Relaxed point defects in Sr3CaO4 (Pm-3m)

Each is one defect in a periodic cell, named by the atoms that it adds and removes. Nearby atoms may have rearranged, and its site needn't be the most stable one. Unless it was free, the lattice is the bulk crystal's, which may come from another functional.

One O vacancy (Ca8O31Sr24, charge +2), loosely relaxed in r2SCAN:
63
Lattice="10.1637 0 0 0 10.1637 0 0 0 10.1637" pbc="T T T"
O 2.556 0.041 0.039
O 7.643 0.015 0.009
O 0.041 2.546 0.04
O 5.04 2.545 0.036
O 2.549 5.04 0.036
O 7.632 5.07 0.008
O 0.015 7.627 0.01
O 5.07 7.63 0.009
O 0.045 0.041 2.543
O 5.041 0.046 2.533
Sr 5.257 2.544 2.534
O 7.627 2.541 2.535
Sr 9.999 2.541 2.538
O 0.041 5.04 2.532
O 5.039 5.043 2.542
Sr 7.622 5.121 2.535
Sr 2.54 5.254 2.534
O 2.544 7.625 2.535
Sr 5.127 7.628 2.536
O 7.627 7.622 2.537
Sr 10.127 7.623 2.537
Sr 2.543 9.998 2.537
Sr 7.623 10.122 2.537
O 2.552 0.042 5.037
O 0.043 2.54 5.038
O 5.041 2.531 5.034
O 2.544 5.042 5.034
Ca 0.001 0.007 5.071
O 7.63 0.015 5.065
Sr 7.623 2.544 5.115
Ca 0.012 5.091 5.072
Ca 5.097 5.083 5.08
O 7.627 5.071 5.062
O 0.014 7.624 5.065
Sr 2.542 7.625 5.117
O 5.069 7.606 5.063
Sr 7.623 7.626 5.094
Ca 5.086 10.162 5.073
Sr 2.542 2.543 5.246
O 0.014 0.01 7.623
O 5.069 0.02 7.614
O 2.546 2.542 7.618
Sr 5.129 2.549 7.616
O 7.629 2.542 7.616
Sr 10.129 2.537 7.62
O 0.014 5.064 7.612
Sr 2.541 5.124 7.617
O 5.068 5.074 7.63
Sr 7.623 5.1 7.616
O 2.544 7.624 7.616
Sr 5.102 7.628 7.617
O 7.626 7.624 7.618
Sr 10.151 7.62 7.62
Sr 2.54 10.124 7.62
Sr 7.623 10.148 7.619
Sr 2.539 2.539 9.988
Ca 0.004 0.006 10.15
Sr 7.621 2.543 10.116
Sr 2.541 7.622 10.115
Sr 7.625 7.625 10.142
Ca 0.006 5.09 10.152
Ca 5.093 5.082 10.158
Ca 5.089 10.161 10.153

One O vacancy (Ca8O31Sr24), loosely relaxed in r2SCAN:
63
Lattice="10.1637 0 0 0 10.1637 0 0 0 10.1637" pbc="T T T"
O 7.621 0.001 0
Ca 10.043 0.005 0.002
Sr 2.539 2.578 0.001
O 10.143 2.565 0.002
O 2.545 5.088 0
O 7.624 5.084 -0.001
Ca 10.154 5.081 0
Sr 2.538 7.598 0.004
Sr 7.622 7.595 -0.001
Ca 5.196 10.156 0.007
Sr 0.005 2.544 2.541
O 2.541 2.547 2.546
Sr 5.079 2.531 2.533
O 7.623 2.544 2.539
Sr 2.539 5.082 2.549
O 5.081 5.079 2.543
Sr 7.621 5.086 2.547
O 10.161 5.086 2.546
Sr 0.003 7.629 2.533
O 2.541 7.62 2.549
Sr 5.078 7.62 2.537
O 7.623 7.628 2.539
Sr 2.54 0.002 2.562
Sr 7.622 0.005 2.57
O 10.145 0.005 2.572
O 5.101 10.158 2.577
O 2.537 0.004 5.074
Ca 5.09 0.003 5.089
O 7.621 0.001 5.081
Ca 10.148 0.001 5.082
Sr 7.62 2.548 5.08
O 10.161 2.55 5.083
Sr 2.54 2.554 5.082
O 5.081 2.552 5.079
O 2.541 5.086 5.081
Ca 5.083 5.084 5.081
O 7.622 5.082 5.081
Ca 10.162 5.083 5.083
O 0.001 7.615 5.078
Sr 2.542 7.618 5.088
O 5.084 7.618 5.078
Sr 7.624 7.617 5.082
O 5.105 0.003 7.589
Sr 7.627 0.001 7.594
O 10.149 0.004 7.587
Sr 0.003 2.541 7.627
O 2.539 2.541 7.619
Sr 5.074 2.542 7.625
O 7.621 2.542 7.622
Sr 2.539 5.077 7.614
O 5.082 5.086 7.615
Sr 7.621 5.083 7.616
O 10.161 5.084 7.616
Sr 0.003 7.629 7.623
O 2.541 7.615 7.622
Sr 5.078 7.628 7.62
O 7.623 7.625 7.623
Sr 2.546 10.16 7.583
O 5.099 2.594 10.161
Sr 7.62 2.57 10.162
Ca 5.096 5.081 10.163
O 5.098 7.618 10.16
O 10.143 7.583 10.16

One O vacancy (Ca8O31Sr24, charge +1, atomic moments summing to 0.2 μB), relaxed in r2SCAN:
63
Lattice="10.1637 0 0 0 10.1637 0 0 0 10.1637" pbc="T T T"
O 2.556 0.02 0.007
O 0.021 2.542 0.007
O 5.067 2.549 0.006
O 2.541 5.066 0.007
O 0.022 0.021 2.546
O 5.067 0.02 2.534
Sr 5.181 2.544 2.529
O 7.622 2.543 2.53
Sr 10.063 2.545 2.53
O 0.019 5.067 2.534
O 5.064 5.066 2.537
Sr 7.625 5.106 2.53
Sr 2.543 5.185 2.53
O 2.541 7.627 2.53
Sr 5.103 7.625 2.529
O 7.622 7.626 2.531
Sr 10.141 7.626 2.53
Sr 2.543 10.068 2.53
Sr 7.626 10.145 2.53
O 2.55 0.02 5.054
Ca 5.08 0.011 5.07
O 7.629 0.007 5.066
Ca 10.16 0.007 5.063
O 0.02 2.533 5.054
O 5.066 2.531 5.053
Sr 7.625 2.543 5.093
Ca 0.005 5.092 5.07
O 2.532 5.066 5.053
Ca 5.089 5.094 5.065
O 7.614 5.077 5.066
O 0.007 7.615 5.066
Sr 2.544 7.625 5.094
O 5.078 7.608 5.065
Sr 7.625 7.625 5.08
Sr 2.543 2.546 5.168
O 0.009 0.008 7.626
O 5.079 0.009 7.616
O 2.541 2.544 7.609
Sr 5.103 2.544 7.611
O 7.622 2.543 7.612
Sr 10.141 2.544 7.611
O 0.007 5.079 7.615
Sr 2.543 5.107 7.611
O 5.077 5.079 7.625
Sr 7.624 5.093 7.612
O 2.539 7.626 7.612
Sr 5.089 7.626 7.611
O 7.621 7.625 7.612
Sr 10.153 7.626 7.611
Sr 2.544 10.145 7.611
Sr 7.625 10.157 7.611
Ca 10.156 0.005 10.144
Sr 2.543 2.543 10.051
Sr 7.625 2.543 10.131
Ca 5.082 5.083 10.147
Sr 2.544 7.624 10.13
Sr 7.625 7.626 10.144
Ca 5.078 10.163 10.149
O 7.641 0.008 10.159
O 7.623 5.079 10.159
Ca 10.162 5.089 10.151
O 0.009 7.622 10.159
O 5.079 7.636 10.159

One O vacancy (Ca8O31Sr24, charge +2), relaxed in HSE06:
63
Lattice="10.1637 0 0 0 10.1637 0 0 0 10.1637" pbc="T T T"
Ca 9.877 0.002 0.001
O 0.031 2.461 0
O 5.054 2.476 0
Sr 2.541 2.715 0
O 2.538 5.083 0
O 7.62 5.084 0
Sr 2.544 7.452 -0.001
Sr 7.622 7.581 -0.001
O 0.031 7.703 -0.001
O 5.052 7.72 0
Ca 5.366 10.162 0.001
O 0.031 0.001 2.459
O 5.054 0.004 2.458
O 2.539 2.499 2.497
Sr 5.085 2.538 2.538
O 7.622 2.532 2.53
Sr 10.157 2.537 2.536
O 0.009 5.083 2.505
O 5.075 5.085 2.504
Sr 5.083 7.631 2.536
O 7.619 7.634 2.53
Sr 10.154 7.629 2.536
O 2.537 7.666 2.497
Sr 7.624 0.001 2.585
Sr 2.542 5.083 2.576
Sr 7.624 5.083 2.557
Sr 2.543 0.001 2.714
O 2.538 0.001 5.082
Ca 5.129 0.002 5.087
O 7.621 0.001 5.081
Ca 10.11 0.003 5.084
O 0.009 2.514 5.082
O 5.074 2.515 5.082
Sr 2.542 2.577 5.081
Sr 7.623 2.558 5.081
O 2.541 5.083 5.083
Ca 5.103 5.084 5.08
O 7.623 5.083 5.082
Ca 10.142 5.085 5.08
Sr 2.543 7.588 5.081
Sr 7.624 7.608 5.081
O 0.01 7.654 5.082
O 5.075 7.655 5.082
Sr 2.542 0.002 7.449
Sr 7.624 0.003 7.578
Sr 5.086 2.538 7.627
O 7.621 2.534 7.632
Sr 10.157 2.536 7.628
Sr 2.541 5.084 7.589
Sr 7.622 5.085 7.608
Sr 5.085 7.628 7.629
O 7.621 7.635 7.633
Sr 10.156 7.627 7.628
O 0.03 -0.001 7.694
O 5.054 0.003 7.689
O 2.539 2.5 7.666
O 0.008 5.081 7.653
O 5.073 5.083 7.652
O 2.539 7.668 7.665
O 7.622 0.002 10.163
Sr 7.625 2.586 10.163
Ca 5.129 5.071 10.162
Ca 10.111 5.085 10.163

One O vacancy (Ca8O31Sr24, charge +1, atomic moments summing to 0.2 μB), loosely relaxed in HSE06:
63
Lattice="10.1637 0 0 0 10.1637 0 0 0 10.1637" pbc="T T T"
Ca 9.956 0.003 0.003
Sr 2.538 2.65 0.001
Sr 7.622 2.579 0
Ca 5.109 5.074 0.003
Ca 10.136 5.084 0.001
Sr 2.542 7.516 0.001
Sr 7.622 7.587 0
O 0.007 7.654 -0.001
Ca 5.292 10.157 0.004
O 0.007 0.002 2.51
O 5.074 0.002 2.508
O 2.542 2.522 2.521
Sr 5.086 2.541 2.539
O 7.623 2.538 2.536
Sr 10.161 2.542 2.538
O 0 5.084 2.525
O 5.074 5.083 2.527
O 2.542 7.645 2.521
Sr 5.086 7.624 2.536
O 7.623 7.63 2.536
Sr 10.161 7.626 2.539
Sr 2.54 0.002 2.647
Sr 7.622 0.002 2.577
Sr 2.537 5.083 2.558
Sr 7.619 5.084 2.551
O 2.54 0.002 5.08
Ca 5.108 0.004 5.088
O 7.622 0.002 5.08
Ca 10.135 0.001 5.085
O 0.002 2.529 5.08
O 5.075 2.534 5.081
Sr 2.539 2.562 5.082
Sr 7.62 2.553 5.082
O 2.545 5.083 5.079
Ca 5.097 5.085 5.084
O 7.627 5.083 5.081
Ca 10.157 5.083 5.083
O 0.002 7.635 5.081
Sr 2.538 7.604 5.083
O 5.075 7.641 5.078
Sr 7.621 7.613 5.082
Sr 2.54 0.002 7.513
O 0.006 0.002 7.646
O 5.074 0.001 7.643
Sr 7.622 0.001 7.584
O 2.542 2.522 7.644
Sr 5.086 2.541 7.622
O 7.623 2.537 7.628
Sr 10.161 2.542 7.622
O 0.003 5.084 7.636
Sr 2.539 5.084 7.6
O 5.076 5.083 7.637
Sr 7.621 5.083 7.611
O 2.54 7.645 7.644
Sr 5.085 7.624 7.621
O 7.622 7.629 7.628
Sr 10.16 7.626 7.623
O 7.624 0.002 10.162
O 0.005 2.514 10.162
O 5.073 2.523 10.162
O 2.541 5.083 10.161
O 7.622 5.084 10.163
O 5.074 7.665 10.16

One O vacancy (Ca8O31Sr24), relaxed in HSE06:
63
Lattice="10.1637 0 0 0 10.1637 0 0 0 10.1637" pbc="T T T"
O 7.621 0.002 0
Ca 10.03 0.008 0.004
Sr 2.54 2.594 0.002
Sr 7.621 2.572 0
O 10.147 2.566 -0.001
O 2.542 5.085 -0.001
Ca 5.095 5.076 0
Ca 10.15 5.085 0
Sr 2.542 7.577 0
Sr 7.624 7.594 -0.001
Ca 5.212 10.149 0.002
Sr 0 2.543 2.539
O 2.539 2.546 2.545
Sr 5.078 2.54 2.537
O 7.621 2.542 2.54
O -0.001 5.084 2.545
O 5.081 5.084 2.544
Sr 7.622 5.083 2.546
Sr 0.002 7.627 2.537
O 2.54 7.621 2.544
Sr 5.077 7.626 2.538
O 7.622 7.625 2.539
Sr 2.539 0.002 2.585
O 5.098 0.002 2.569
Sr 7.623 0.001 2.571
O 10.147 0.004 2.569
Sr 2.54 5.084 2.551
O 2.54 0.002 5.077
Ca 5.094 0.002 5.085
O 7.623 0.002 5.081
Ca 10.15 0.002 5.083
O 0 2.55 5.081
Sr 2.541 2.553 5.082
O 5.081 2.55 5.08
Sr 7.622 2.55 5.082
O 2.541 5.083 5.082
Ca 5.083 5.083 5.082
O 7.622 5.084 5.08
Ca 10.161 5.084 5.082
O 0 7.617 5.081
Sr 2.54 7.614 5.082
O 5.082 7.618 5.08
Sr 7.623 7.618 5.081
Sr 2.541 0 7.567
O 5.098 0.001 7.59
Sr 7.622 0.002 7.593
O 10.147 0.003 7.593
Sr 0.002 2.541 7.623
O 2.541 2.546 7.621
Sr 5.079 2.54 7.624
O 7.622 2.542 7.624
O -0.001 5.084 7.616
Sr 2.54 5.084 7.612
O 5.081 5.084 7.616
Sr 7.622 5.083 7.615
Sr 0.003 7.628 7.624
O 2.541 7.62 7.619
Sr 5.079 7.625 7.621
O 7.623 7.625 7.623
O 5.097 2.583 10.162
O 7.622 5.083 10.162
O 5.099 7.612 10.161
O 10.148 7.591 10.162

One interstitial Cu atom (Ca8CuO32Sr24), relaxed in r2SCAN with the lattice free:
65
Lattice="10.2426 0.0935 -0.0001 0.0941 10.2431 -0.0002 -0.0004 -0.0004 10.1581" pbc="T T T"
O 2.538 2.51 2.506
Sr 5.123 2.605 2.548
O 7.676 2.629 2.533
Sr 2.635 5.094 2.548
O 5.248 5.22 2.491
O 2.658 7.648 2.533
O 7.779 7.75 2.525
O 10.334 10.306 2.521
O 5.12 0.054 2.557
Sr 7.676 0.073 2.551
Sr 10.225 2.626 2.57
O 0.083 5.092 2.556
Sr 7.786 5.189 2.58
Sr 0.102 7.648 2.551
Sr 5.217 7.758 2.58
Sr 2.654 10.197 2.57
Ca 5.126 0.047 5.074
Sr 2.573 2.545 5.074
O 5.131 2.628 5.074
Sr 7.688 2.62 5.073
O 10.256 2.629 5.074
Ca 0.076 5.097 5.074
O 2.657 5.103 5.074
Ca 5.195 5.166 5.068
O 7.755 5.184 5.073
O 0.092 7.663 5.074
Sr 2.648 7.659 5.073
O 5.212 7.728 5.073
Sr 7.778 7.75 5.073
O 2.655 10.227 5.074
O 7.785 10.306 5.073
Ca 10.333 10.304 5.073
O 5.12 0.054 7.591
Sr 7.676 0.073 7.596
O 2.539 2.51 7.642
Sr 5.123 2.606 7.601
O 7.676 2.63 7.614
Sr 10.225 2.626 7.577
O 0.083 5.092 7.591
Sr 2.636 5.094 7.6
Sr 7.787 5.189 7.566
Sr 0.102 7.648 7.596
O 2.658 7.648 7.614
Sr 5.217 7.759 7.566
O 7.779 7.75 7.622
Sr 2.654 10.197 7.578
O 10.334 10.306 7.626
O 5.249 5.221 7.674
Ca 5.665 5.639 10.146
O 7.709 0.081 10.153
Sr 2.205 2.177 10.153
O 5.09 2.48 10.153
Sr 7.679 2.623 10.153
O 10.131 2.621 10.153
Cu 3.955 3.925 10.155
O 2.513 5.062 10.153
O 7.867 5.249 10.152
Ca 10.273 5.176 10.153
O 0.109 7.683 10.153
Sr 2.652 7.651 10.153
O 5.276 7.84 10.152
Sr 7.874 7.846 10.153
O 2.645 10.104 10.153
Ca 5.207 10.246 10.153
Ca 10.245 10.215 10.153
